Relaxed crystal structures

CsNa2H2F (Immm), relaxed in HSE06:
{"group": "Immm", "cell": {"a": 4.136, "b": 4.634, "c": 11.871}, "sites": [["Cs", "2a", 0, 0, 0], ["Na", "4i", 0, 0, 0.3119], ["H", "4j", 0.5, 0, 0.2222], ["F", "2c", 0.5, 0.5, 0]]}

Na2PdH2 (I4/mmm), relaxed in HSE06:
{"group": "I4/mmm", "cell": {"a": 3.567, "c": 11.309}, "sites": [["Pd", "2a", 0, 0, 0], ["Na", "4e", 0, 0, 0.3595], ["H", "4e", 0, 0, 0.1492]]}

Na2PtH4 (I4/mmm), relaxed in HSE06:
{"group": "I4/mmm", "cell": {"a": 5.26, "c": 6.662}, "sites": [["Pt", "2a", 0, 0, 0], ["Na", "4d", 0, 0.5, 0.25], ["H", "8h", 0.2209, 0.2209, 0]]}

Na3HTe (Pm-3m), relaxed in HSE06:
{"group": "Pm-3m", "cell": {"a": 4.727}, "sites": [["Te", "1a", 0, 0, 0], ["H", "1b", 0.5, 0.5, 0.5], ["Na", "3c", 0, 0.5, 0.5]]}

Na2CaSbH (P4/mmm), relaxed in HSE06:
{"group": "P4/mmm", "cell": {"a": 4.643, "c": 5.036}, "sites": [["Sb", "1a", 0, 0, 0], ["H", "1d", 0.5, 0.5, 0.5], ["Ca", "1c", 0.5, 0.5, 0], ["Na", "2e", 0, 0.5, 0.5]]}

Na2SrSbH (P4/mmm), relaxed in HSE06:
{"group": "P4/mmm", "cell": {"a": 4.793, "c": 5.198}, "sites": [["Sb", "1a", 0, 0, 0], ["H", "1d", 0.5, 0.5, 0.5], ["Sr", "1c", 0.5, 0.5, 0], ["Na", "2e", 0, 0.5, 0.5]]}

Na2CaBiH (P4/mmm), relaxed in HSE06:
{"group": "P4/mmm", "cell": {"a": 4.719, "c": 5.084}, "sites": [["Bi", "1a", 0, 0, 0], ["H", "1d", 0.5, 0.5, 0.5], ["Ca", "1c", 0.5, 0.5, 0], ["Na", "2e", 0, 0.5, 0.5]]}

Na2SrSbH (P4/mbm), relaxed in HSE06:
{"group": "P4/mbm", "cell": {"a": 6.791, "c": 5.266}, "sites": [["Na", "4g", 0.1974, 0.6974, 0], ["Sr", "2b", 0, 0, 0.5], ["Sb", "2c", 0, 0.5, 0.5], ["H", "2a", 0, 0, 0]]}

Na2SrAsH (P4/mbm), relaxed in HSE06:
{"group": "P4/mbm", "cell": {"a": 6.49, "c": 5.16}, "sites": [["Na", "4g", 0.1762, 0.6762, 0], ["Sr", "2b", 0, 0, 0.5], ["As", "2c", 0, 0.5, 0.5], ["H", "2a", 0, 0, 0]]}

KNaPdH2 (P4/nmm), relaxed in HSE06:
{"group": "P4/nmm", "origin": 2, "cell": {"a": 3.884, "c": 11.892}, "sites": [["Pd", "2c", 0.25, 0.25, 0.2289], ["H", "2c", 0.25, 0.25, 0.0896], ["H", "2c", 0.25, 0.25, 0.374], ["Na", "2c", 0.25, 0.25, 0.8983], ["K", "2c", 0.25, 0.25, 0.6214]]}

RbNaPdH2 (P4/nmm), relaxed in HSE06:
{"group": "P4/nmm", "origin": 2, "cell": {"a": 4.014, "c": 12.177}, "sites": [["Pd", "2c", 0.25, 0.25, 0.2213], ["H", "2c", 0.25, 0.25, 0.0858], ["H", "2c", 0.25, 0.25, 0.363], ["Na", "2c", 0.25, 0.25, 0.9018], ["Rb", "2c", 0.25, 0.25, 0.6244]]}
